Relaxed point defects in K4SbBi3O12 (R3)

Each is one defect in a periodic cell, named by the atoms that it adds and removes. Nearby atoms may have rearranged, and its site needn't be the most stable one. Unless it was free, the lattice is the bulk crystal's, which may come from another functional.

One O vacancy (Bi9K12O35Sb3, charge +1, atomic moments summing to 0.8 μB), loosely relaxed in r2SCAN:
59
Lattice="-7.0246 -4.0557 -5.7341 -7.0246 4.0557 5.7341 0 8.1114 -5.7341" pbc="T T T"
O -6.997 1.135 -9.358
O -9.511 5.464 -9.33
O -4.547 5.544 -9.341
O -7.002 -1.045 -7.81
O -9.444 3.15 -7.844
Sb -5.927 0.66 -7.707
Sb -10.493 4.815 -7.694
O -11.482 6.555 -7.746
Sb -4.627 6.718 -7.699
K -6.994 4.092 -7.604
Bi -3.557 3.343 -6.649
Bi -8.127 7.447 -6.628
O -7.302 1.571 -6.516
O -4.714 5.083 -6.527
O -9.044 5.555 -6.507
O -5.111 -0.051 -6.059
O -4.434 7.798 -6.054
O -11.461 4.411 -6.013
O -2.07 4.318 -5.465
O -9.703 8.2 -5.399
O -9.236 -0.234 -5.345
O -4.506 2.633 -4.872
K -11.941 6.832 -4.871
K -6.955 -1.6 -4.841
Bi -3.532 0.73 -4.825
K -2.23 6.907 -4.846
O -7.045 6.96 -4.841
Bi -5.879 8.75 -4.803
K -4.994 5.309 -3.855
Bi -9.43 9.497 -3.773
Bi -10.507 -0.755 -3.746
K -6.893 1.463 -3.725
K -9.221 5.437 -3.737
O -11.695 0.963 -3.548
O -4.647 0.26 -3.117
O -11.46 3.922 -3.108
O -4.862 7.984 -3.114
O -2.765 4.214 -2.703
O -9.026 0.213 -2.578
O -9.381 7.755 -2.579
O -6.59 -1.413 -2.166
O -12.012 6.432 -2.183
O -2.617 -1.437 -2.034
K -3.371 1.905 -1.367
K -6.988 8.276 -1.427
K -10.71 1.956 -1.329
Bi -2.344 5.358 -1.079
O -7.041 1.167 -0.771
O -9.528 5.545 -0.788
O -4.421 5.488 -0.721
K -7.077 3.957 -0.264
O -6.789 6.54 0.597
O -4.958 2.514 0.69
O -9.402 3.065 0.67
Bi -4.796 6.746 0.945
Bi -8.186 7.459 1.901
O -7.348 1.621 2.137
O -8.994 5.556 2.15
K -7.026 4.053 3.146

One K vacancy (Bi9K11O36Sb3, charge -1), loosely relaxed in r2SCAN:
59
Lattice="-7.0246 -4.0557 -5.7341 -7.0246 4.0557 5.7341 0 8.1114 -5.7341" pbc="T T T"
O -6.994 1.214 -9.358
O -9.504 5.45 -9.354
O -4.575 5.502 -9.353
O -6.966 -1.006 -7.786
O -11.436 6.538 -7.778
O -2.667 6.636 -7.781
Sb -5.921 0.691 -7.732
Sb -10.492 4.78 -7.728
Sb -4.661 6.694 -7.727
K -7.023 4.056 -7.537
Bi -9.369 1.387 -6.651
Bi -3.541 3.36 -6.65
Bi -8.161 7.417 -6.647
O -7.286 1.553 -6.514
O -4.727 5.079 -6.512
O -9.059 5.53 -6.512
O -5.079 -0.028 -6.096
O -11.536 4.413 -6.093
O -4.456 7.778 -6.09
O -9.267 -0.362 -5.426
O -2.077 4.324 -5.429
O -9.728 8.201 -5.425
K -6.944 -1.573 -4.919
O -9.496 2.586 -4.871
O -4.517 2.648 -4.872
K -11.943 6.801 -4.918
O -7.054 6.921 -4.871
K -2.184 6.941 -4.919
Bi -3.543 0.741 -4.829
Bi -11.635 2.698 -4.828
Bi -5.894 8.722 -4.827
K -7.019 1.598 -3.715
K -9.153 5.28 -3.717
K -4.895 5.288 -3.717
O -4.703 0.244 -3.148
O -11.482 3.953 -3.148
O -4.887 7.967 -3.144
O -9.042 0.178 -2.599
O -2.659 4.247 -2.601
O -9.372 7.739 -2.599
O -6.621 -1.462 -2.187
O -12.006 6.467 -2.184
O -2.446 7.163 -2.186
K -10.781 1.928 -1.407
K -3.31 1.868 -1.408
K -6.989 8.361 -1.409
O -7.065 1.118 -0.792
O -4.462 5.484 -0.791
O -9.546 5.558 -0.796
O -4.906 2.425 0.63
O -9.495 3.033 0.628
O -6.673 6.699 0.633
K -7.025 4.052 0.654
Bi -9.444 1.381 1.946
Bi -3.5 3.293 1.946
Bi -8.129 7.489 1.944
O -7.365 1.61 2.092
O -4.739 4.979 2.094
O -8.969 5.572 2.093

One Bi vacancy (Bi8K12O36Sb3, charge -5), loosely relaxed in r2SCAN:
59
Lattice="-7.0246 -4.0557 -5.7341 -7.0246 4.0557 5.7341 0 8.1114 -5.7341" pbc="T T T"
O -9.518 5.423 -9.373
O -6.975 1.163 -9.346
O -4.505 5.542 -9.336
O -5.07 2.434 -7.854
O -6.57 6.553 -7.895
O -6.985 -1.052 -7.797
Sb -5.925 0.656 -7.7
O -9.175 3.177 -7.686
Sb -10.48 4.772 -7.689
K -6.999 4.16 -6.722
Bi -9.376 1.384 -6.642
O -9.157 5.686 -6.559
O -7.261 1.444 -6.462
O -4.556 5.08 -6.492
Bi -7.946 7.555 -6.52
O -4.534 7.786 -6.149
O -11.505 4.415 -5.916
O -9.276 -0.369 -5.504
O -4.515 2.657 -4.91
O -7.23 6.53 -4.896
K -11.874 6.861 -4.897
K -7.022 -1.586 -4.767
Bi -3.56 0.744 -4.807
O -9.477 2.561 -4.804
Bi -11.65 2.671 -4.751
K -2.503 6.983 -4.721
K -9.291 5.271 -3.948
K -5.088 5.522 -3.917
K -7.097 1.462 -3.793
Bi -1.133 3.441 -3.798
O -2.068 1.584 -3.5
O -11.638 1.108 -3.368
O -4.773 0.251 -3.21
O -11.484 4 -3.101
O -4.617 7.727 -2.929
O -8.995 0.003 -2.664
O -2.704 4.368 -2.706
O -9.439 7.63 -2.691
O -2.601 -1.407 -2.085
Sb -4.611 -1.374 -1.956
O -4.541 10.55 -1.989
K -6.85 8.02 -1.766
K -10.056 2.201 -1.608
K -3.902 2.023 -1.327
O -7.318 1.368 -1.187
Bi -10.523 7.384 -0.966
O -9.524 5.516 -0.79
O -4.482 5.47 -0.736
O -12.058 3.943 -0.376
K -7.03 3.82 -0.272
O -9.742 0.21 0.23
O -8.98 8.326 0.199
O -9.383 3.166 0.708
O -6.718 6.523 0.704
O -5.064 2.804 0.818
Bi -9.377 1.383 1.926
O -7.414 1.557 2.043
Bi -3.541 3.257 1.991
K -6.928 3.925 2.938

One Bi vacancy (Bi8K12O36Sb3, charge -4, atomic moments summing to 0.8 μB), loosely relaxed in r2SCAN:
59
Lattice="-7.0246 -4.0557 -5.7341 -7.0246 4.0557 5.7341 0 8.1114 -5.7341" pbc="T T T"
O -6.988 1.159 -9.348
O -4.498 5.533 -9.343
O -5.073 2.432 -7.86
O -6.564 6.554 -7.882
O -6.991 -1.048 -7.806
Sb -5.928 0.657 -7.704
O -9.234 3.178 -7.691
Sb -4.612 6.713 -7.698
Sb -10.44 4.81 -7.64
K -7.004 4.139 -6.728
Bi -9.391 1.368 -6.634
O -7.281 1.441 -6.474
O -4.57 5.065 -6.503
O -9.128 5.7 -6.524
O -4.456 7.765 -6.132
O -11.521 4.399 -5.958
O -9.299 -0.388 -5.51
O -4.524 2.652 -4.914
O -7.185 6.562 -4.891
K -11.883 6.858 -4.888
K -7.015 -1.578 -4.778
Bi -3.566 0.744 -4.807
O -9.488 2.557 -4.816
Bi -11.654 2.661 -4.756
K -2.398 6.941 -4.728
K -9.27 5.277 -3.913
K -5.05 5.453 -3.927
K -7.085 1.466 -3.799
Bi -1.147 3.435 -3.804
O -2.534 9.462 -3.622
O -2.081 1.587 -3.502
O -11.636 1.111 -3.365
O -4.769 0.236 -3.199
O -11.493 4.004 -3.126
O -4.605 7.74 -2.946
O -8.986 -0.014 -2.667
O -2.71 4.379 -2.708
O -9.436 7.638 -2.687
O -2.607 -1.409 -2.071
O -4.536 10.529 -1.996
K -6.885 8.023 -1.728
K -10.041 2.221 -1.617
K -3.929 2.043 -1.348
O -7.291 1.373 -1.175
Bi -10.527 7.371 -0.968
Bi -7.934 -0.544 -0.775
O -9.527 5.509 -0.794
O -4.502 5.498 -0.776
O -12.063 3.948 -0.38
K -7.043 3.863 -0.282
O -9.735 0.211 0.227
O -8.995 8.322 0.199
O -9.386 3.165 0.713
O -6.718 6.522 0.706
O -5.082 2.803 0.828
Bi -9.376 1.383 1.922
Bi -3.552 3.275 1.987
O -7.411 1.585 2.08
K -6.952 3.978 2.936

One Sb vacancy (Bi9K12O36Sb2, charge -5), loosely relaxed in r2SCAN:
59
Lattice="-7.0246 -4.0557 -5.7341 -7.0246 4.0557 5.7341 0 8.1114 -5.7341" pbc="T T T"
O -4.507 5.588 -9.289
O -2.571 6.696 -7.721
Sb -4.611 6.751 -7.653
K -6.912 3.891 -7.473
Bi -9.319 1.415 -6.632
O -9.06 5.55 -6.553
Bi -8.159 7.436 -6.645
O -7.356 1.498 -6.532
O -4.646 5.19 -6.449
O -11.526 4.387 -6.16
O -4.423 7.857 -5.998
O -5.055 -0.254 -5.677
O -9.295 -0.36 -5.36
O -2.162 4.153 -5.397
O -9.743 8.197 -5.419
K -6.999 -1.643 -5.08
O -4.624 2.64 -4.897
K -2.304 6.752 -4.85
O -7.054 6.948 -4.877
Bi -3.575 0.731 -4.804
O -9.492 2.575 -4.817
Bi -11.639 2.726 -4.775
K -12.05 6.586 -4.812
Bi -5.893 8.763 -4.8
K -6.906 1.351 -3.961
Bi -10.55 -0.714 -3.773
K -4.876 5.212 -3.781
K -9.358 5.39 -3.686
Bi -9.406 9.476 -3.746
O -2.545 9.531 -3.651
Bi -0.953 3.54 -3.644
O -11.533 4.001 -3.275
O -4.914 7.951 -3.136
O -4.593 0.341 -2.906
O -9.052 0.21 -2.57
O -2.698 4.316 -2.604
O -9.138 7.817 -2.538
O -11.775 6.737 -2.373
O -6.605 -1.442 -2.16
O -2.447 7.209 -2.201
O -4.476 10.585 -2.066
O -0.313 2.547 -1.968
Sb -3.478 8.835 -2.015
K -10.641 2.295 -1.467
K -3.157 1.921 -1.375
K -7.013 8.49 -1.178
O -9.541 5.407 -0.868
Bi -10.563 7.339 -0.935
O -7.086 1.164 -0.759
O -4.445 5.468 -0.726
K -7.061 4.136 -0.231
O -4.986 2.519 0.636
O -6.683 6.568 0.667
O -9.256 3.045 0.777
O -7.218 9.432 1.56
O -9.052 5.636 2.01
O -7.285 1.605 2.182
O -4.755 4.979 2.216
K -7.162 4.104 3.017

One Sb vacancy (Bi9K12O36Sb2, charge -4, atomic moments summing to 0.8 μB), loosely relaxed in r2SCAN:
59
Lattice="-7.0246 -4.0557 -5.7341 -7.0246 4.0557 5.7341 0 8.1114 -5.7341" pbc="T T T"
O -4.515 5.558 -9.287
Sb -4.611 6.741 -7.66
O -2.578 6.686 -7.725
K -6.928 3.897 -7.471
Bi -9.346 1.415 -6.636
O -9.061 5.555 -6.554
Bi -8.153 7.437 -6.647
O -7.371 1.491 -6.542
O -4.652 5.161 -6.461
O -11.527 4.395 -6.15
O -4.425 7.838 -6.005
O -5.063 -0.289 -5.653
O -9.302 -0.348 -5.364
O -2.143 4.172 -5.397
O -9.734 8.203 -5.415
K -7.022 -1.669 -5.031
O -4.616 2.627 -4.913
K -12.029 6.635 -4.856
O -7.051 6.946 -4.878
Bi -3.576 0.723 -4.792
O -9.499 2.588 -4.823
Bi -11.642 2.732 -4.781
K -2.287 6.771 -4.845
Bi -5.892 8.759 -4.802
K -6.917 1.342 -3.952
Bi -10.551 -0.709 -3.77
K -4.89 5.225 -3.782
Bi -0.97 3.544 -3.659
K -9.323 5.399 -3.722
Bi -9.408 9.481 -3.749
O -2.545 9.537 -3.648
O -11.509 4.02 -3.263
O -4.91 7.956 -3.137
O -4.588 0.338 -2.915
O -9.049 0.208 -2.571
O -2.696 4.317 -2.612
O -9.167 7.81 -2.532
O -11.784 6.702 -2.371
O -6.599 -1.446 -2.162
O -2.449 7.207 -2.194
O -4.477 10.59 -2.064
O -0.309 2.575 -1.959
Sb -3.478 8.839 -2.012
K -10.624 2.282 -1.459
K -3.176 1.921 -1.364
K -7.003 8.47 -1.2
O -9.577 5.41 -0.865
Bi -10.551 7.351 -0.921
O -7.081 1.163 -0.76
O -4.462 5.476 -0.733
K -7.051 4.12 -0.244
O -4.987 2.519 0.645
O -6.683 6.571 0.687
O -9.26 3.063 0.782
O -7.184 9.423 1.577
O -9.033 5.648 2.013
O -7.297 1.597 2.181
O -4.743 5.001 2.213
K -7.14 4.1 3.02

One interstitial Bi atom (Bi10K12O36Sb3, charge +3), loosely relaxed in r2SCAN:
61
Lattice="-7.0246 -4.0557 -5.7341 -7.0246 4.0557 5.7341 0 8.1114 -5.7341" pbc="T T T"
O -7.028 1.381 -9.356
K -7.058 4.278 -8.447
O -5.044 2.596 -7.913
Sb -5.928 0.835 -7.748
Bi -3.592 3.54 -6.685
Bi -9.338 1.518 -6.637
O -4.901 5.231 -6.608
O -8.949 5.518 -6.59
O -7.264 1.672 -6.496
Bi -8.325 7.467 -6.546
O -11.554 4.514 -6.164
O -5.053 0.108 -6.106
O -2.137 4.495 -5.464
O -9.146 -0.206 -5.352
K -7.003 3.999 -5.362
K -6.874 -1.649 -5.318
K -11.964 6.818 -4.959
K -2.204 7.076 -4.996
Bi -3.526 0.951 -4.895
O -9.478 2.743 -4.868
O -4.557 2.821 -4.9
O -7.063 7.09 -4.933
Bi -11.634 2.836 -4.839
Bi -10.521 -0.641 -3.852
Bi -1.111 3.611 -3.834
O -9.531 -2.55 -3.678
O -4.619 -2.36 -3.664
O -11.679 1.074 -3.585
K -9.297 5.475 -3.585
K -4.679 5.508 -3.614
O -11.509 4.153 -3.208
O -4.929 8.131 -3.19
O -4.71 0.471 -3.118
Bi -6.901 1.005 -3.117
O -9.459 7.944 -2.656
O -8.962 0.272 -2.595
O -2.618 4.337 -2.551
O -6.665 -1.048 -2.336
O -2.46 7.259 -2.234
O -2.67 -1.288 -2.072
O -13.956 3.16 -2.122
O -11.34 -1.411 -2.046
Sb -4.648 -1.268 -2
Sb -3.482 8.924 -2.045
K -10.49 2.277 -1.544
K -7.038 8.299 -1.493
K -3.233 2.035 -1.366
O -7.105 1.274 -0.97
O -9.544 5.754 -0.857
O -4.435 5.557 -0.75
O -4.492 -0.154 -0.398
K -7.02 4.273 -0.278
O -9.839 0.274 0.259
O -5.002 2.639 0.591
O -9.411 3.262 0.67
O -6.681 6.763 0.651
Bi -5.883 0.785 0.873
Bi -9.497 1.564 1.902
O -7.402 1.723 1.989
O -9.003 5.745 2.071
K -7.008 4.205 3.004

One interstitial Sb atom (Bi9K12O36Sb4, charge +3), loosely relaxed in r2SCAN:
61
Lattice="-7.0246 -4.0557 -5.7341 -7.0246 4.0557 5.7341 0 8.1114 -5.7341" pbc="T T T"
O -9.598 5.534 -9.299
O -4.57 5.477 -9.329
O -7.016 1.165 -9.241
O -5.007 2.346 -7.777
O -2.646 6.661 -7.782
Sb -10.529 4.792 -7.688
Sb -4.643 6.692 -7.711
K -7.008 4.011 -7.41
Bi -8.067 7.369 -6.663
Bi -9.319 1.421 -6.641
Bi -3.543 3.328 -6.613
O -9.098 5.576 -6.552
O -4.697 5.099 -6.496
O -7.25 1.458 -6.428
O -11.592 4.426 -6.103
O -9.794 8.126 -5.494
O -9.115 -0.373 -5.419
O -2.046 4.278 -5.429
K -6.8 -1.708 -4.999
O -7.059 6.92 -4.873
K -2.227 6.897 -4.877
O -9.487 2.59 -4.82
O -4.499 2.582 -4.849
Bi -11.627 2.741 -4.783
Bi -5.934 8.733 -4.831
K -12.101 6.608 -4.594
K -9.163 5.445 -3.916
K -6.943 1.453 -3.804
K -4.878 5.301 -3.781
Bi -9.484 9.469 -3.76
Bi -1.115 3.43 -3.748
O -11.664 0.911 -3.374
O -4.704 0.181 -3.184
O -11.454 4.033 -3.186
O -4.907 8.081 -3.13
O -2.662 4.321 -2.585
O -9.453 7.702 -2.638
O -6.638 -1.462 -2.255
O -9.408 0.266 -2.348
O -13.953 2.938 -2.053
O -2.485 7.195 -2.147
O -11.519 -1.389 -1.981
K -9.344 3.052 -1.945
Sb -12.929 4.651 -1.925
K -3.693 2.083 -1.608
K -7.046 7.996 -1.476
Sb -11.155 0.472 -1.306
O -7.142 1.141 -0.808
O -9.472 5.53 -0.78
O -4.408 5.315 -0.553
O -4.494 -0.255 -0.375
O -11.93 3.841 -0.437
K -6.994 4.174 -0.074
O -5.077 2.524 0.625
O -9.366 3.005 0.673
O -6.642 6.607 0.737
Bi -10.54 4.745 0.903
Bi -3.5 3.277 1.706
O -7.396 1.516 2.14
O -9.012 5.581 2.147
K -7.316 3.975 3.227

One interstitial Sb atom (Bi9K12O36Sb4, charge +2, atomic moments summing to 0.9 μB), loosely relaxed in r2SCAN:
61
Lattice="-7.0246 -4.0557 -5.7341 -7.0246 4.0557 5.7341 0 8.1114 -5.7341" pbc="T T T"
O -7.014 1.185 -9.265
O -9.584 5.496 -9.277
O -4.578 5.47 -9.313
O -2.648 6.66 -7.782
Sb -5.904 0.636 -7.667
Sb -10.534 4.804 -7.684
Sb -4.644 6.693 -7.707
O -11.554 6.677 -7.631
K -7.017 4.039 -7.521
Bi -8.085 7.364 -6.65
Bi -9.304 1.414 -6.642
Bi -3.543 3.337 -6.612
O -7.23 1.558 -6.475
O -4.709 5.098 -6.491
O -9.089 5.557 -6.526
O -11.57 4.376 -6.087
O -8.994 -0.4 -5.549
O -2.039 4.289 -5.446
O -9.796 8.096 -5.443
K -6.768 -1.76 -5.011
O -7.053 6.921 -4.862
O -9.478 2.55 -4.782
O -4.487 2.592 -4.842
K -2.254 6.906 -4.847
Bi -5.933 8.742 -4.829
Bi -11.619 2.707 -4.74
K -12.068 6.567 -4.628
K -9.153 5.442 -3.896
K -6.973 1.376 -3.838
Bi -1.118 3.443 -3.76
K -4.901 5.31 -3.77
Bi -9.491 9.46 -3.759
O -11.713 0.992 -3.293
O -4.699 0.183 -3.185
O -11.456 4.07 -3.185
O -4.916 8.072 -3.121
O -2.667 4.345 -2.624
O -9.432 7.705 -2.614
O -6.636 -1.444 -2.252
O -9.408 0.276 -2.291
O -13.961 2.983 -2.057
O -12.017 6.435 -2.065
O -2.5 7.186 -2.126
K -9.363 3.02 -1.95
K -3.688 2.09 -1.621
K -7.024 8.057 -1.454
Sb -11.176 0.433 -1.31
O -7.157 1.126 -0.807
O -9.483 5.524 -0.786
O -4.393 5.274 -0.512
O -4.492 -0.264 -0.379
O -11.971 3.885 -0.417
K -7.011 4.174 -0.053
O -5.115 2.494 0.578
O -9.395 2.996 0.662
O -6.643 6.62 0.734
Bi -10.54 4.748 0.901
Bi -3.46 3.302 1.613
O -7.415 1.526 2.14
O -8.999 5.58 2.132
K -7.301 3.974 3.224

O in place of one K atom (Bi9K11O37Sb3, charge +1), loosely relaxed in r2SCAN:
60
Lattice="-7.0246 -4.0557 -5.7341 -7.0246 4.0557 5.7341 0 8.1114 -5.7341" pbc="T T T"
O -9.452 5.446 -9.354
O -4.395 5.548 -9.262
O -11.399 6.504 -7.791
Sb -10.438 4.758 -7.74
K -6.944 4.024 -7.388
Bi -9.32 1.381 -6.662
Bi -8.147 7.376 -6.697
O -7.226 1.508 -6.519
O -4.461 5.222 -6.492
O -9.02 5.498 -6.507
O -11.493 4.37 -6.108
O -1.96 4.374 -5.443
O -9.73 8.103 -5.446
K -7.047 -1.634 -4.993
K -11.963 6.751 -4.967
O -9.453 2.557 -4.884
O -7 6.896 -4.925
K -2.195 7.057 -4.925
O -4.367 2.626 -4.798
Bi -11.582 2.666 -4.844
Bi -5.855 8.691 -4.849
K -7.102 1.636 -3.723
K -9.124 5.293 -3.726
K -4.906 5.311 -3.695
O -13.912 5.339 -3.621
O -4.817 0.214 -3.255
O -2.096 1.181 -3.306
O -11.438 3.943 -3.166
O -4.808 7.935 -3.198
O -2.589 4.286 -2.691
O -9.027 0.159 -2.63
O -9.273 7.812 -2.541
O -6.618 -1.55 -2.22
O -2.367 7.152 -2.19
O -13.936 3.055 -2.099
O -11.882 6.466 -2.122
Sb -4.713 -1.336 -2.013
Sb -12.867 4.76 -2.01
K -3.965 2.288 -1.687
K -10.89 1.783 -1.424
K -6.879 8.355 -1.438
Bi -10.462 7.429 -0.867
O -7.054 1.073 -0.808
O -4.425 5.466 -0.837
O -9.393 5.593 -0.621
O -4.39 -0.194 -0.483
O -12.09 3.942 -0.407
O -2.296 3.639 0.209
O -9.475 2.966 0.526
K -7.018 4.046 0.646
O -6.675 6.673 0.646
O -4.949 2.42 0.67
Bi -10.612 4.678 0.845
Bi -9.346 1.306 1.818
Bi -3.477 3.254 1.915
Bi -8.004 7.627 1.937
O -4.729 4.946 2.037
O -7.321 1.595 2.077
O -9.511 2.967 3.448
O -8.681 4.171 3.411

O in place of one K atom (Bi9K11O37Sb3, charge +3), loosely relaxed in r2SCAN:
60
Lattice="-7.0246 -4.0557 -5.7341 -7.0246 4.0557 5.7341 0 8.1114 -5.7341" pbc="T T T"
O -6.962 1.434 -9.356
O -9.537 5.523 -9.341
O -7.104 -0.901 -7.859
O -2.715 6.541 -7.775
O -11.44 6.611 -7.775
Sb -5.969 0.757 -7.72
K -7.043 4.1 -7.699
Sb -10.512 4.834 -7.706
Sb -4.709 6.709 -7.691
Bi -9.412 1.456 -6.655
Bi -3.554 3.409 -6.599
O -7.32 1.623 -6.53
O -4.787 5.09 -6.5
O -9.09 5.604 -6.496
O -5.203 -0.102 -6.105
O -4.353 7.815 -6.121
O -2.047 4.483 -5.541
O -9.287 -0.289 -5.447
O -9.803 8.265 -5.443
K -12.031 6.828 -4.991
K -7.057 -1.615 -4.89
Bi -3.729 0.654 -4.92
O -9.578 2.614 -4.868
K -2.081 7.098 -4.944
O -4.396 2.651 -4.757
O -7.105 7.138 -4.785
Bi -1.057 3.79 -3.873
Bi -10.516 -0.673 -3.796
K -9.243 5.25 -3.779
Bi -9.655 9.461 -3.795
K -7.052 1.67 -3.729
K -4.927 5.353 -3.729
O -4.712 -2.522 -3.632
O -4.895 8.068 -3.171
O -4.608 0.312 -3.08
O -11.583 3.981 -3.143
O -2.69 4.286 -2.67
O -9.041 0.247 -2.578
O -9.457 7.727 -2.631
O -2.485 7.212 -2.196
O -6.64 -1.356 -2.131
O -11.957 6.462 -2.092
K -7.012 7.882 -1.619
K -10.796 1.956 -1.459
K -3.088 1.885 -1.434
Bi -8.186 -0.618 -0.888
O -4.531 5.536 -0.821
O -7.102 1.236 -0.708
O -9.458 5.617 -0.58
O -4.605 8.482 -0.387
K -6.967 4.087 -0.141
O -4.894 2.508 0.586
O -9.429 3.093 0.723
O -6.809 6.67 0.698
Bi -5.748 0.649 0.803
Bi -4.676 6.779 0.91
O -4.81 5.003 2.075
O -7.369 1.755 2.17
O -6.85 3.083 2.645
O -7.72 3.925 2.902

O in place of one K atom (Bi9K11O37Sb3, charge -1), loosely relaxed in r2SCAN:
60
Lattice="-7.0246 -4.0557 -5.7341 -7.0246 4.0557 5.7341 0 8.1114 -5.7341" pbc="T T T"
O -6.982 1.235 -9.376
O -9.498 5.469 -9.357
O -4.48 5.546 -9.329
Sb -10.49 4.797 -7.742
O -2.523 6.477 -7.649
K -7.013 4.066 -7.322
Bi -9.357 1.383 -6.655
O -7.274 1.542 -6.527
O -4.673 5.103 -6.546
O -9.071 5.57 -6.523
O -5.084 -0.028 -6.096
O -11.52 4.453 -6.1
O -4.421 7.76 -6.111
O -9.735 8.202 -5.489
O -9.219 -0.342 -5.412
O -2.093 4.333 -5.44
K -6.958 -1.707 -5.035
O -9.492 2.594 -4.879
Bi -11.631 2.726 -4.863
O -4.512 2.654 -4.931
K -11.969 6.834 -4.939
O -7.036 6.927 -4.942
K -2.208 6.909 -4.756
K -6.97 1.506 -3.75
K -9.127 5.282 -3.725
K -4.908 5.262 -3.687
O -11.473 3.976 -3.17
O -4.876 7.971 -3.163
O -4.561 0.263 -3.108
O -9.054 0.201 -2.623
O -2.636 4.248 -2.61
O -9.304 7.752 -2.625
O -6.616 -1.464 -2.266
O -12.01 6.5 -2.207
O -13.967 3.057 -2.089
O -2.413 7.198 -2.134
O -4.43 10.601 -2.081
Sb -4.684 -1.396 -2.003
Sb -12.933 4.762 -2.017
O -1.603 -0.607 -1.517
K -10.75 1.968 -1.467
K -3.021 1.747 -1.348
K -6.992 8.845 -1.305
Bi -8.15 -0.683 -0.97
Bi -10.526 7.42 -0.964
O -9.547 5.544 -0.867
O -7.038 1.108 -0.845
O -4.448 5.493 -0.813
O -6.663 6.784 0.544
O -4.85 2.415 0.551
O -9.46 3.061 0.595
K -6.982 4.089 0.601
Bi -5.854 0.607 0.86
Bi -10.546 4.821 0.857
Bi -9.367 1.355 1.845
Bi -3.504 3.304 1.916
Bi -8.107 7.512 1.907
O -7.299 1.637 1.998
O -8.935 5.6 1.997
O -4.743 4.996 2.054

O in place of one K atom (Bi9K11O37Sb3, charge -3), loosely relaxed in r2SCAN:
60
Lattice="-7.0246 -4.0557 -5.7341 -7.0246 4.0557 5.7341 0 8.1114 -5.7341" pbc="T T T"
O -4.704 5.479 -9.359
O -9.562 5.502 -9.26
O -6.976 1.172 -9.128
O -5.017 2.393 -7.755
O -9.495 3.183 -7.769
Sb -10.566 4.821 -7.655
O -11.534 6.576 -7.726
O -6.913 -1.097 -7.635
Sb -5.927 0.655 -7.579
K -7.058 4.054 -7.492
Bi -9.413 1.403 -6.599
Bi -3.564 3.409 -6.604
O -4.79 5.191 -6.49
O -9.12 5.566 -6.473
O -7.312 1.489 -6.343
O -5.034 -0.025 -5.989
O -11.608 4.399 -6.045
O -9.882 8.164 -5.477
O -7.175 6.994 -4.867
K -7.048 -1.465 -4.833
O -9.522 2.562 -4.763
K -12.216 6.671 -4.809
Bi -5.962 8.736 -4.815
Bi -3.463 0.714 -4.726
Bi -11.659 2.696 -4.725
O -4.331 2.656 -4.688
K -3.098 6.442 -4.492
K -9.205 5.263 -3.779
Bi -9.551 9.422 -3.813
K -7.035 1.722 -3.66
Bi -1.094 3.364 -3.654
O -4.846 0.223 -3.19
O -4.882 8.014 -3.154
O -11.472 3.957 -3.041
O -9.474 7.676 -2.69
O -9.092 0.238 -2.628
O -2.681 4.365 -2.594
O -6.729 -1.443 -2.167
O -2.781 -1.411 -2.185
Sb -4.754 -1.386 -2.012
K -3.895 2.23 -1.629
K -6.99 7.611 -1.647
K -10.887 1.913 -1.344
Bi -8.254 -0.647 -0.923
O -7.152 1.187 -0.782
O -4.508 5.475 -0.679
O -9.41 5.6 -0.643
O -4.546 -0.173 -0.451
O -7.978 9.674 -0.247
K -7.078 4.076 0.147
O -8.772 8.556 0.157
O -2.389 3.636 0.275
O -9.478 2.968 0.609
O -5.053 2.486 0.711
O -6.661 6.618 0.744
Bi -3.57 3.304 1.97
O -7.443 1.543 2.14
O -4.851 4.949 2.193
O -8.954 5.395 2.35
K -7.289 3.656 3.687

O in place of one K atom (Bi9K11O37Sb3, charge +2, atomic moments summing to 0.9 μB), loosely relaxed in r2SCAN:
60
Lattice="-7.0246 -4.0557 -5.7341 -7.0246 4.0557 5.7341 0 8.1114 -5.7341" pbc="T T T"
O -6.884 1.331 -9.355
O -9.47 5.449 -9.347
O -4.33 5.595 -9.243
O -11.423 6.503 -7.795
Sb -10.453 4.763 -7.733
K -6.961 4.013 -7.351
Bi -9.331 1.377 -6.658
Bi -8.172 7.377 -6.73
O -7.231 1.503 -6.521
O -4.486 5.198 -6.495
O -9.035 5.511 -6.504
O -5.097 -0.146 -6.136
O -11.494 4.369 -6.095
O -1.975 4.408 -5.468
O -9.756 8.115 -5.478
K -7.096 -1.685 -5.041
K -11.965 6.746 -4.978
O -7.02 6.908 -4.952
O -9.473 2.537 -4.876
K -2.208 7.059 -4.853
O -4.353 2.6 -4.772
Bi -11.601 2.659 -4.845
Bi -5.854 8.682 -4.841
Bi -9.321 9.366 -3.938
K -9.131 5.255 -3.75
K -7.098 1.608 -3.74
K -4.935 5.305 -3.684
O -4.727 0.223 -3.193
O -11.461 3.945 -3.167
O -4.827 7.925 -3.189
O -2.591 4.288 -2.709
O -9.044 0.174 -2.644
O -9.259 7.796 -2.536
O -6.644 -1.555 -2.272
O -2.377 7.159 -2.167
O -13.959 3.076 -2.124
O -11.869 6.458 -2.097
Sb -4.765 -1.362 -1.989
Sb -12.875 4.764 -2.01
K -3.989 2.324 -1.694
K -10.912 1.775 -1.444
K -6.872 8.454 -1.42
Bi -10.455 7.418 -0.858
O -7.054 1.064 -0.81
O -4.44 5.458 -0.843
O -9.374 5.576 -0.569
O -4.376 -0.218 -0.49
O -2.321 3.625 0.197
K -6.989 4.054 0.373
O -9.452 2.977 0.583
O -6.702 6.682 0.633
O -4.957 2.402 0.657
Bi -10.652 4.649 0.819
Bi -3.497 3.253 1.914
Bi -7.993 7.692 1.907
O -4.769 4.929 2.017
O -7.33 1.629 2.074
O -8.969 5.112 2.509
O -8.583 4.226 3.477
O -9.304 3.081 3.584
